Relaxed structures: P63/mmc TiSe(10-10) on Pm-3m ScPt3(110)

3 cells of TiSe(10-10) on 3 of ScPt3(110), with [0001] along [1-11]; the film is strained by +1.9% and −5.0% in the plane and +1.0% along its normal. The learned potential PET-MAD placed the film on the substrate, for up to three pairs of terminations. DFT then relaxed up to 6 Å on each side of the interface, with the rest of the substrate held and the rest of the film rigid, and the same atoms of each slab alone.

The interface (45 Pt, 15 Sc, 24 Se and 24 Ti atoms), relaxed in r2SCAN+rVV10:
108
Lattice="3.9734 5.6193 0 -7.9469 5.6193 0 0 0 38.4" pbc="T T F"
Sc -3.975 2.812 6.643
Sc -0.001 2.812 6.643
Sc -3.974 8.431 6.643
Pt -3.971 5.617 6.74
Pt 0.002 5.617 6.74
Pt -3.971 11.236 6.74
Pt -1.987 1.426 7.86
Pt -1.987 4.194 7.86
Pt 1.986 4.194 7.86
Pt -5.961 7.045 7.86
Pt -1.987 7.045 7.86
Pt -1.987 9.813 7.86
Pt -3.973 2.813 9.325
Pt 0.001 2.813 9.325
Pt -3.973 8.432 9.325
Sc -3.977 5.62 9.38
Sc -0.003 5.62 9.38
Sc 3.97 5.62 9.38
Pt -1.987 1.41 10.76
Pt -1.986 4.209 10.761
Pt 1.987 4.209 10.761
Pt -5.961 7.03 10.76
Pt -1.987 7.03 10.76
Pt -1.986 9.829 10.761
Pt 0 0 12.148
Sc -3.973 2.81 12.148
Sc 0 2.81 12.148
Pt -3.973 5.619 12.148
Pt 0 5.619 12.148
Sc -3.973 8.429 12.148
Pt -1.987 1.405 13.553
Pt -5.96 4.214 13.553
Pt -1.987 4.215 13.553
Pt 1.987 4.214 13.553
Pt -5.96 7.024 13.553
Pt -1.987 7.024 13.553
Sc 3.962 5.623 14.924
Pt -3.959 8.424 14.901
Pt -3.963 2.825 14.995
Pt -0.027 2.831 14.961
Sc -3.952 5.62 14.968
Sc -0.005 5.629 14.953
Pt 1.965 4.224 16.309
Pt -5.987 7.028 16.297
Pt -2.016 1.441 16.391
Pt -5.94 4.202 16.381
Pt -1.984 4.231 16.43
Pt -1.905 7.025 16.427
Sc -3.936 8.372 17.541
Pt -0.025 0.028 17.628
Sc 0.003 2.841 17.731
Pt -4 5.613 17.722
Sc -3.976 2.837 17.906
Pt 0.073 5.673 17.868
Pt -5.981 6.978 19.014
Pt 2.249 4.111 19.089
Pt -1.857 4.515 19.213
Pt -2.31 9.81 19.224
Pt 2.061 6.77 19.285
Pt -2.169 7.131 19.356
Ti 0.369 4.7 20.526
Ti -4.191 8.209 20.545
Se 0.108 1.938 20.662
Se -2.941 2.995 20.73
Se -5.037 5.682 20.984
Ti -1.286 8.736 21.464
Ti -2.644 5.599 21.576
Ti -3.389 10.665 21.853
Ti 2.071 6.646 22.004
Se 2.146 4.176 22.562
Se -0.424 6.238 22.624
Se -3.205 7.997 22.858
Se -3.787 4.328 23.671
Se -1.078 2.549 23.752
Se -6.407 6.306 23.792
Ti 3.136 5.712 24.551
Ti -2.179 9.565 24.628
Ti 0.601 7.57 24.679
Ti -1.524 4.874 24.759
Ti 1.177 2.945 24.888
Ti -4.052 6.622 24.871
Se -1.745 7.223 25.748
Se 0.856 5.293 25.757
Se -4.437 9.051 25.767
Se 0.176 1.522 26.732
Se -2.473 3.395 26.732
Se -5.122 5.268 26.732
Ti -0.183 3.826 27.791
Ti -2.832 5.699 27.791
Ti 1.856 6.709 27.79
Ti -5.481 7.572 27.791
Ti -0.793 8.583 27.79
Ti -3.442 10.456 27.79
Se 2.161 4.33 28.617
Se -0.488 6.204 28.617
Se -3.137 8.077 28.617
Se -1.148 2.46 29.887
Se -3.797 4.333 29.887
Se -6.446 6.206 29.887
Ti 1.28 3.086 30.498
Ti -1.369 4.959 30.498
Ti 3.044 5.579 30.491
Ti -4.018 6.832 30.498
Ti 0.395 7.452 30.491
Ti -2.254 9.325 30.491
Se 0.84 5.273 31.82
Se -1.808 7.146 31.82
Se -4.457 9.019 31.82

The strained slab of P63/mmc TiSe(10-10) alone (24 Se and 24 Ti atoms), relaxed in r2SCAN+rVV10:
48
Lattice="3.9734 5.6193 0 -7.9469 5.6193 0 0 0 25.6" pbc="T T F"
Se 0.172 1.565 7.198
Se -2.478 3.438 7.198
Se -5.127 5.311 7.198
Ti -0.251 3.777 8.465
Ti -2.9 5.65 8.465
Ti 1.918 6.844 8.464
Ti -5.549 7.523 8.465
Ti -0.731 8.717 8.464
Ti -3.381 10.591 8.464
Se 2.158 4.374 9.113
Se -0.491 6.247 9.113
Se -3.14 8.12 9.113
Se -1.154 2.501 10.361
Se -3.803 4.374 10.361
Se -6.452 6.247 10.361
Ti 1.191 3.008 11.159
Ti -1.457 4.881 11.159
Ti 3.124 5.74 11.16
Ti -4.107 6.754 11.159
Ti 0.474 7.613 11.16
Ti -2.174 9.486 11.16
Se 0.833 5.31 12.264
Se -1.816 7.183 12.264
Se -4.465 9.057 12.264
Se 0.173 1.563 13.273
Se -2.476 3.436 13.273
Se -5.125 5.309 13.273
Ti -0.186 3.868 14.332
Ti -2.835 5.741 14.332
Ti 1.853 6.751 14.331
Ti -5.484 7.614 14.332
Ti -0.796 8.624 14.331
Ti -3.445 10.497 14.331
Se 2.158 4.372 15.158
Se -0.491 6.245 15.158
Se -3.14 8.118 15.158
Se -1.151 2.502 16.428
Se -3.8 4.375 16.428
Se -6.449 6.248 16.428
Ti 1.277 3.128 17.039
Ti -1.372 5.001 17.039
Ti 3.041 5.621 17.032
Ti -4.021 6.874 17.039
Ti 0.392 7.494 17.032
Ti -2.257 9.367 17.032
Se 0.837 5.314 18.362
Se -1.812 7.188 18.362
Se -4.46 9.061 18.362

The interface (45 Pt, 15 Sc, 24 Se and 24 Ti atoms), relaxed in r2SCAN+rVV10:
108
Lattice="3.9734 5.6193 0 -7.9469 5.6193 0 0 0 38.4" pbc="T T F"
Pt -5.958 4.247 6.556
Pt -1.984 4.247 6.556
Pt 1.989 4.247 6.556
Pt -5.959 7.003 6.554
Pt -1.985 7.003 6.554
Pt 1.988 7.003 6.554
Sc 0.003 0.007 7.797
Sc -3.97 5.627 7.797
Sc 0.003 5.627 7.797
Pt -3.971 2.816 7.865
Pt 0.003 2.816 7.865
Pt -3.971 8.435 7.865
Pt -1.986 1.411 9.275
Pt -5.959 4.214 9.277
Pt -1.986 4.213 9.277
Pt 1.988 4.213 9.277
Pt -5.959 7.03 9.275
Pt -1.986 7.03 9.275
Pt 0.001 0.003 10.647
Sc -3.972 2.811 10.645
Sc 0.002 2.811 10.645
Pt -3.973 5.622 10.647
Pt 0.001 5.622 10.647
Sc -3.972 8.431 10.645
Pt -1.987 1.405 12.03
Pt -5.96 4.214 12.03
Pt -1.987 4.215 12.03
Pt 1.987 4.214 12.03
Pt -5.96 7.024 12.03
Pt -1.987 7.024 12.03
Sc 0 0 13.435
Pt -3.973 2.81 13.435
Pt 0 2.81 13.435
Sc -3.973 5.619 13.435
Sc 0 5.619 13.435
Pt -3.973 8.429 13.435
Pt -1.978 1.419 14.841
Pt -1.975 4.217 14.828
Pt -5.97 7.015 14.82
Pt -1.981 7.017 14.808
Pt -1.992 9.831 14.826
Pt 1.975 4.227 14.86
Pt -0.013 0.01 16.243
Sc 0.014 2.807 16.228
Pt -3.99 5.593 16.216
Sc -4.024 8.438 16.215
Sc -3.963 2.811 16.253
Pt 0.02 5.653 16.257
Pt -5.981 4.233 17.624
Pt -1.992 4.221 17.623
Pt -2.044 7.061 17.567
Pt -1.96 1.386 17.722
Pt 1.942 4.196 17.726
Pt -5.957 7.02 17.659
Sc -3.985 5.566 18.933
Sc -0.206 5.875 18.926
Sc -3.977 11.126 18.998
Pt -3.753 8.444 19.155
Pt 0.031 2.539 19.351
Ti -2.422 2.916 19.714
Pt -0.936 8.567 19.694
Se 1.305 4.35 20.444
Se -1.988 5.263 20.999
Se -4.784 7.252 20.993
Ti -2.317 7.893 21.743
Ti 0.786 1.613 21.799
Ti -4.261 4.999 22.067
Ti 0.166 6.109 22.07
Ti -4.862 9.628 22.064
Se -6.62 4.702 22.808
Se 2.578 6.506 22.82
Se -0.006 8.349 22.971
Se -0.692 4.566 23.856
Se -3.309 6.503 23.87
Se -6.03 8.326 23.856
Ti -0.357 2.228 24.848
Ti 1.649 5.098 24.806
Ti -5.609 5.965 24.844
Ti -0.952 6.908 24.838
Ti -3.71 8.881 24.787
Ti -3.078 4.179 24.913
Se 1.309 7.418 25.91
Se -1.384 9.26 25.896
Se -3.991 11.17 25.887
Se 0.64 3.675 26.861
Se -2.008 5.548 26.861
Se -4.657 7.421 26.861
Ti -1.653 3.244 27.919
Ti -4.302 5.117 27.919
Ti 0.281 5.98 27.92
Ti -6.951 6.99 27.919
Ti -2.368 7.853 27.92
Ti -5.017 9.726 27.92
Se 2.626 6.484 28.746
Se -0.023 8.357 28.746
Se -2.672 10.23 28.746
Se -0.683 4.614 30.016
Se -3.332 6.487 30.016
Se -5.981 8.36 30.016
Ti -0.465 2.113 30.62
Ti -3.114 3.986 30.62
Ti 1.744 5.24 30.627
Ti -5.763 5.86 30.62
Ti -0.905 7.113 30.627
Ti -3.553 8.986 30.627
Se 1.305 7.426 31.95
Se -1.344 9.3 31.95
Se -3.993 11.173 31.95
